Relaxed structures from a DFT study of Co at the (20-21)[1-210] symmetric tilt grain boundary in hcp Ru

They can include metastable forms and reference structures, such as a clean host or a free molecule. Learned potentials proposed many of the starting structures, and made any amorphous part.

A slab (CoRu131, net moment 0.9 μB), relaxed in r2SCAN with the first 18 atoms held:
132
Lattice="8.1123 0 0 -4.0562 8.8405 0 0 0 36.81" pbc="T T F"
Ru -2.703 6.355 17.641
Ru 0.001 6.355 17.641
Ru 2.705 6.355 17.641
Ru -1.351 4.115 17.792
Ru 1.353 4.115 17.792
Ru 4.057 4.115 17.792
Ru 1.353 1.653 18.969
Ru 4.057 1.653 18.969
Ru 6.761 1.653 18.969
Ru -1.351 8.226 18.97
Ru 1.353 8.226 18.97
Ru 4.057 8.226 18.97
Ru -1.351 4.113 20.148
Ru 1.353 4.113 20.148
Ru 4.057 4.113 20.148
Ru -2.703 6.352 20.296
Ru 0.001 6.352 20.296
Ru 2.705 6.352 20.296
Ru 0.001 0.595 6.499
Ru 2.705 0.595 6.501
Ru 5.408 0.595 6.501
Ru -2.708 7.223 6.693
Ru -0.002 7.222 6.691
Ru 2.705 7.223 6.693
Ru 0.002 4.713 7.569
Ru 2.707 4.714 7.569
Ru 5.41 4.714 7.569
Ru 1.356 2.494 7.722
Ru 4.059 2.493 7.721
Ru 6.763 2.494 7.722
Ru -2.704 8.825 8.64
Ru 0 8.824 8.64
Ru 2.705 8.825 8.64
Ru -1.354 6.584 8.839
Ru 1.351 6.584 8.839
Ru 4.055 6.585 8.839
Ru -1.352 4.135 9.764
Ru 1.353 4.135 9.764
Ru 4.057 4.135 9.764
Ru 0 1.865 9.945
Ru 2.704 1.865 9.946
Ru 5.408 1.865 9.946
Ru -1.351 8.227 10.924
Ru 1.353 8.227 10.924
Ru 4.057 8.227 10.924
Ru -2.704 5.961 11.106
Ru 0 5.962 11.106
Ru 2.704 5.961 11.106
Ru 0.002 3.489 12.049
Ru 2.706 3.489 12.048
Ru 5.41 3.489 12.048
Ru 1.351 1.235 12.228
Ru 4.055 1.235 12.228
Ru 6.759 1.235 12.228
Ru -2.703 7.613 13.176
Ru 0.001 7.613 13.176
Ru 2.705 7.613 13.176
Ru -1.354 5.352 13.356
Ru 1.35 5.352 13.356
Ru 4.054 5.352 13.356
Ru 1.353 2.866 14.298
Ru 4.057 2.866 14.298
Ru 6.761 2.867 14.298
Ru 0 0.617 14.487
Ru 2.704 0.616 14.487
Ru 5.408 0.616 14.487
Ru -1.352 6.998 15.449
Ru 1.352 6.998 15.449
Ru 4.056 6.998 15.449
Ru 0.001 4.715 15.583
Ru 2.705 4.714 15.584
Ru 5.409 4.714 15.584
Ru 0 2.251 16.598
Ru 2.705 2.251 16.598
Ru 5.408 2.251 16.598
Ru 1.351 0.007 16.762
Ru 4.055 0.007 16.762
Ru 6.759 0.007 16.762
Ru 1.351 0.005 21.171
Ru 4.055 0.005 21.17
Ru 6.759 0.005 21.171
Ru 0 2.25 21.343
Ru 2.704 2.25 21.344
Ru 5.409 2.25 21.344
Ru 0.001 4.718 22.356
Ru 2.705 4.719 22.358
Ru 5.408 4.72 22.358
Ru -1.352 6.998 22.491
Ru 1.353 6.997 22.491
Ru 4.056 6.997 22.491
Ru -0.001 0.611 23.451
Ru 2.704 0.612 23.453
Ru 5.407 0.612 23.453
Ru 1.357 2.864 23.625
Ru 4.057 2.863 23.623
Ru 6.758 2.864 23.625
Ru 4.055 5.345 24.589
Ru -1.354 5.354 24.585
Ru 1.351 5.353 24.585
Ru -2.704 7.606 24.768
Ru 0.001 7.606 24.77
Ru 2.706 7.605 24.769
Ru 1.352 1.228 25.697
Ru 4.055 1.234 25.698
Ru 6.759 1.228 25.696
Ru 0 3.496 25.872
Ru 2.7 3.501 25.891
Ru 5.414 3.501 25.89
Ru -2.703 5.974 26.873
Ru 0 5.969 26.865
Ru 2.702 5.974 26.873
Ru -1.351 8.242 27.044
Ru 1.353 8.242 27.045
Ru 4.057 8.246 27.047
Ru -0.001 1.853 27.948
Ru 2.701 1.853 27.971
Ru 5.41 1.853 27.971
Ru -1.345 4.088 28.137
Ru 1.346 4.087 28.135
Ru 4.056 4.089 28.176
Ru -1.348 6.597 29.089
Ru 1.348 6.598 29.09
Ru 4.056 6.618 29.09
Ru -2.699 8.833 29.239
Ru 0.002 8.813 29.236
Ru 2.703 8.833 29.239
Ru 1.299 2.516 30.114
Ru 4.053 2.466 30.128
Ru 6.806 2.516 30.114
Co -0.001 4.729 30.253
Ru 2.711 4.68 30.294
Ru 5.4 4.682 30.295

A slab (CoRu131, net moment 1.3 μB), relaxed in r2SCAN with the first 18 atoms held:
132
Lattice="8.1123 0 0 -4.0562 8.8405 0 0 0 36.81" pbc="T T F"
Ru -2.703 6.355 17.641
Ru 0.001 6.355 17.641
Ru 2.705 6.355 17.641
Ru -1.351 4.115 17.792
Ru 1.353 4.115 17.792
Ru 4.057 4.115 17.792
Ru 1.353 1.653 18.969
Ru 4.057 1.653 18.969
Ru 6.761 1.653 18.969
Ru -1.351 8.226 18.97
Ru 1.353 8.226 18.97
Ru 4.057 8.226 18.97
Ru -1.351 4.113 20.148
Ru 1.353 4.113 20.148
Ru 4.057 4.113 20.148
Ru -2.703 6.352 20.296
Ru 0.001 6.352 20.296
Ru 2.705 6.352 20.296
Ru 0 0.604 6.501
Ru 2.702 0.585 6.498
Ru 5.412 0.583 6.499
Ru -2.714 7.223 6.7
Ru -0.003 7.215 6.7
Ru 2.711 7.222 6.699
Co 0.001 4.711 7.638
Ru 2.698 4.707 7.571
Ru 5.418 4.707 7.571
Ru 1.341 2.491 7.726
Ru 4.058 2.483 7.724
Ru 6.774 2.491 7.726
Ru -2.708 8.827 8.641
Ru 0 8.811 8.639
Ru 2.708 8.827 8.641
Ru -1.343 6.569 8.828
Ru 1.34 6.569 8.829
Ru 4.055 6.593 8.844
Ru -1.349 4.134 9.788
Ru 1.349 4.134 9.789
Ru 4.056 4.131 9.753
Ru 2.703 1.863 9.94
Ru 5.409 1.862 9.94
Ru 0 1.871 9.956
Ru -1.352 8.227 10.922
Ru 1.353 8.227 10.922
Ru 4.057 8.223 10.925
Ru -2.707 5.962 11.107
Ru 0 5.963 11.112
Ru 2.706 5.963 11.107
Ru 2.701 3.492 12.037
Ru 5.414 3.492 12.038
Ru 0.001 3.489 12.052
Ru 1.35 1.233 12.229
Ru 4.055 1.236 12.226
Ru 6.76 1.233 12.228
Ru -2.704 7.614 13.175
Ru 0.001 7.614 13.175
Ru 2.705 7.614 13.176
Ru 4.054 5.349 13.355
Ru -1.354 5.354 13.357
Ru 1.35 5.354 13.357
Ru 1.356 2.867 14.299
Ru 4.057 2.866 14.299
Ru 6.758 2.867 14.299
Ru 0 0.618 14.487
Ru 2.704 0.617 14.485
Ru 5.408 0.617 14.485
Ru -1.352 6.998 15.45
Ru 1.352 6.998 15.45
Ru 4.056 6.998 15.45
Ru 0.001 4.714 15.583
Ru 2.706 4.715 15.582
Ru 5.408 4.715 15.582
Ru 0.001 2.251 16.598
Ru 2.704 2.251 16.597
Ru 5.409 2.251 16.597
Ru 1.351 0.007 16.763
Ru 4.055 0.008 16.763
Ru 6.759 0.007 16.763
Ru 1.351 0.005 21.171
Ru 4.055 0.004 21.171
Ru 6.759 0.005 21.171
Ru 0 2.249 21.343
Ru 2.704 2.249 21.343
Ru 5.408 2.249 21.343
Ru 0.001 4.718 22.356
Ru 2.705 4.718 22.356
Ru 5.409 4.718 22.356
Ru -1.352 6.997 22.491
Ru 1.352 6.997 22.491
Ru 4.056 6.998 22.492
Ru -0.001 0.612 23.452
Ru 2.704 0.612 23.452
Ru 5.408 0.612 23.452
Ru 1.353 2.864 23.626
Ru 4.057 2.864 23.626
Ru 6.761 2.864 23.626
Ru -1.353 5.35 24.587
Ru 1.351 5.35 24.587
Ru 4.055 5.35 24.587
Ru -2.703 7.605 24.767
Ru 0.001 7.605 24.768
Ru 2.705 7.605 24.768
Ru 1.351 1.231 25.696
Ru 4.055 1.231 25.696
Ru 6.76 1.231 25.696
Ru 0 3.496 25.881
Ru 2.704 3.496 25.881
Ru 5.409 3.496 25.881
Ru -2.704 5.972 26.867
Ru 0 5.972 26.867
Ru 2.704 5.972 26.867
Ru -1.351 8.243 27.045
Ru 1.353 8.244 27.045
Ru 4.057 8.244 27.045
Ru -0.001 1.855 27.967
Ru 2.703 1.856 27.967
Ru 5.407 1.856 27.967
Ru -1.352 4.096 28.169
Ru 1.352 4.095 28.169
Ru 4.056 4.096 28.169
Ru -1.348 6.605 29.09
Ru 1.356 6.603 29.09
Ru 4.059 6.605 29.09
Ru -2.702 8.824 29.238
Ru 0.003 8.825 29.238
Ru 2.706 8.825 29.238
Ru 1.35 2.489 30.115
Ru 4.057 2.49 30.113
Ru 6.756 2.49 30.113
Ru 0.001 4.703 30.306
Ru 2.704 4.703 30.306
Ru 5.409 4.703 30.308

A slab (CoRu131, net moment 1.1 μB), relaxed in r2SCAN with the first 18 atoms held:
132
Lattice="8.1123 0 0 -4.0562 8.8405 0 0 0 36.81" pbc="T T F"
Ru -2.703 6.355 17.641
Ru 0.001 6.355 17.641
Ru 2.705 6.355 17.641
Ru -1.351 4.115 17.792
Ru 1.353 4.115 17.792
Ru 4.057 4.115 17.792
Ru 1.353 1.653 18.969
Ru 4.057 1.653 18.969
Ru 6.761 1.653 18.969
Ru -1.351 8.226 18.97
Ru 1.353 8.226 18.97
Ru 4.057 8.226 18.97
Ru -1.351 4.113 20.148
Ru 1.353 4.113 20.148
Ru 4.057 4.113 20.148
Ru -2.703 6.352 20.296
Ru 0.001 6.352 20.296
Ru 2.705 6.352 20.296
Ru 0.002 0.594 6.5
Ru 2.704 0.594 6.5
Ru 5.409 0.594 6.499
Ru -2.706 7.221 6.691
Ru 0.001 7.222 6.693
Ru 2.7 7.222 6.693
Ru 0.003 4.713 7.569
Ru 2.706 4.713 7.569
Ru 5.411 4.712 7.569
Ru 1.355 2.492 7.721
Ru 4.059 2.493 7.722
Ru 6.764 2.493 7.722
Ru -2.704 8.823 8.64
Ru 0.001 8.825 8.64
Ru 2.704 8.825 8.64
Ru -1.353 6.583 8.839
Ru 1.351 6.584 8.839
Ru 4.055 6.583 8.839
Ru -1.351 4.134 9.764
Ru 1.353 4.135 9.764
Ru 4.057 4.134 9.764
Ru 0 1.865 9.946
Ru 2.704 1.865 9.946
Ru 5.409 1.865 9.946
Ru -1.351 8.227 10.924
Ru 1.353 8.227 10.924
Ru 4.057 8.227 10.924
Ru -2.704 5.961 11.105
Ru 0 5.961 11.106
Ru 2.705 5.961 11.106
Ru 0.002 3.489 12.049
Ru 2.706 3.489 12.048
Ru 5.41 3.489 12.049
Ru 1.351 1.234 12.228
Ru 4.055 1.234 12.228
Ru 6.76 1.234 12.228
Ru -2.703 7.613 13.176
Ru 0.001 7.613 13.176
Ru 2.705 7.613 13.176
Ru -1.354 5.352 13.357
Ru 1.35 5.351 13.356
Ru 4.054 5.352 13.356
Ru 1.353 2.866 14.298
Ru 4.057 2.866 14.298
Ru 6.761 2.866 14.298
Ru 0 0.616 14.487
Ru 2.704 0.616 14.487
Ru 5.408 0.616 14.487
Ru -1.352 6.998 15.449
Ru 1.352 6.998 15.449
Ru 4.056 6.998 15.449
Ru 0.001 4.714 15.584
Ru 2.705 4.714 15.584
Ru 5.409 4.714 15.583
Ru 0.001 2.251 16.598
Ru 2.704 2.251 16.598
Ru 5.409 2.251 16.598
Ru 1.351 0.007 16.762
Ru 4.055 0.007 16.762
Ru 6.759 0.007 16.762
Ru 1.351 0.004 21.171
Ru 4.054 0.005 21.173
Ru 6.761 0.005 21.173
Ru 0 2.25 21.341
Ru 2.704 2.249 21.341
Ru 5.408 2.248 21.343
Ru 0.001 4.718 22.356
Ru 2.704 4.718 22.356
Ru 5.409 4.716 22.355
Ru -1.352 6.997 22.491
Ru 1.352 6.997 22.491
Ru 4.057 6.997 22.491
Ru -0.001 0.61 23.449
Ru 2.704 0.61 23.449
Ru 5.407 0.612 23.452
Ru 1.353 2.863 23.623
Ru 4.057 2.863 23.628
Ru 6.761 2.862 23.628
Ru -1.353 5.351 24.588
Ru 1.351 5.35 24.585
Ru 4.054 5.351 24.588
Ru -2.703 7.606 24.766
Ru 0.002 7.609 24.77
Ru 2.705 7.608 24.771
Ru 1.351 1.23 25.699
Ru 4.05 1.233 25.701
Ru 6.766 1.233 25.702
Ru 0.001 3.496 25.876
Ru 2.704 3.496 25.875
Ru 5.409 3.494 25.876
Ru -2.704 5.968 26.866
Ru 0.001 5.972 26.869
Ru 2.703 5.972 26.868
Ru -1.352 8.236 27.049
Ru 1.353 8.239 27.046
Ru 4.057 8.236 27.05
Ru -0.005 1.858 27.955
Ru 2.706 1.859 27.954
Ru 5.407 1.855 27.967
Ru -1.348 4.099 28.158
Ru 1.352 4.109 28.174
Ru 4.052 4.099 28.158
Ru -1.35 6.596 29.1
Ru 1.354 6.589 29.098
Ru 4.059 6.597 29.102
Ru -2.701 8.821 29.241
Ru -0.005 8.828 29.236
Ru 2.713 8.827 29.236
Co 1.351 2.43 30.096
Ru 4.068 2.488 30.102
Ru 6.746 2.487 30.101
Ru 0 4.686 30.296
Ru 2.705 4.686 30.295
Ru 5.409 4.7 30.313
